VSe3 (P21/m)

The starting structure is a guess, made by putting other elements into another crystal's structure, and relaxing or resizing it with learned potentials.

Our DFT code relaxed the cell in r2SCAN+D3(BJ), with our DFT code's soft PAW datasets, plane waves to 500 eV, Gaussian smearing of 0.1 eV. That geometry also served for the hybrid HSE06+D3(BJ) (our DFT code). A copy was also relaxed with rVV10 (our DFT code).

Computing times, on virtual CPUs of a shared AMD EPYC server
Method | k-points | One run
r2SCAN+D3(BJ) (our DFT code) | 4×10×3 | 1.7 min on 2 CPUs
r2SCAN+D3(BJ) (VASP) | 4×10×3 | not given
rVV10 (our DFT code) | 4×10×3 | 77 s on 2 CPUs
r2SCAN (our DFT code) | 4×10×3 | 57 s on 2 CPUs
MS-B86bl (VASP) | 4×10×3 | not given
HSE06+D3(BJ) (our DFT code) | 4×10×3 | 77 s on 12 CPUs
PBEsol+DMFT (w2dynamics) | 10×4×4 | not given
One run is the wall time to compute the 16-atom cell from scratch, at fixed geometry with those k-points, plus any analysis of its bands, orbitals and charges, which differs between methods. DMFT's k-points and times are for primitive cells, which can have fewer atoms, and one run covers its bands and all the iterations of its loop.

HSE06+D3(BJ) tends to make a metal's bands too wide and its moments too large, so a GGA is often nearer to measurement. The density of states is a broadened average over interpolated bands, and can be 20% or more from the value at the Fermi level itself.

The crystal is monoclinic (P21/m). Its primitive cell in POSCAR format:
VSe3
1.0
9.5722 0 0.0913
0 3.3219 0
-3.0917 0 9.8936
V Se
4 12
Direct
0.0454 0.75 0.3314
0.9546 0.25 0.6686
0.375 0.75 0.8069
0.625 0.25 0.1931
0.1184 0.75 0.5997
0.8816 0.25 0.4003
0.4262 0.75 0.0837
0.5738 0.25 0.9163
0.5715 0.75 0.353
0.4285 0.25 0.647
0.799 0.75 0.1373
0.201 0.25 0.8627
0.7451 0.75 0.6194
0.2549 0.25 0.3806
0.9161 0.75 0.8403
0.0839 0.25 0.1597

At 0 K, rVV10 finds no imaginary vibration at the zone centre.

Property | r2SCAN+D3(BJ) | HSE06+D3(BJ) | rVV10
Formation energy (eV/atom) | −0.554 | n/a | −0.431
Volume per atom (Å³) | 19.72 | n/a | 20.80
Bulk modulus (GPa) | n/a | n/a | 45
Density of states within 0.4 eV of E_F (states/eV per atom) | 0.33 | 0.21 | 0.41

It has no band gap in r2SCAN+D3(BJ), and the states at the Fermi level are mainly V d and Se p. It has none in HSE06+D3(BJ) either. Dynamical mean-field theory (PBEsol+DMFT in w2dynamics; U = 4.9 eV and J = 0.64 eV on V d; a static U of 3 eV on Se p) describes the paramagnet at 600 K. Such results depend on U and J, and some true Mott insulators stay metals. The paramagnet is a Fermi liquid. It has a mass enhancement of 1.2 and no large unscreened d moment.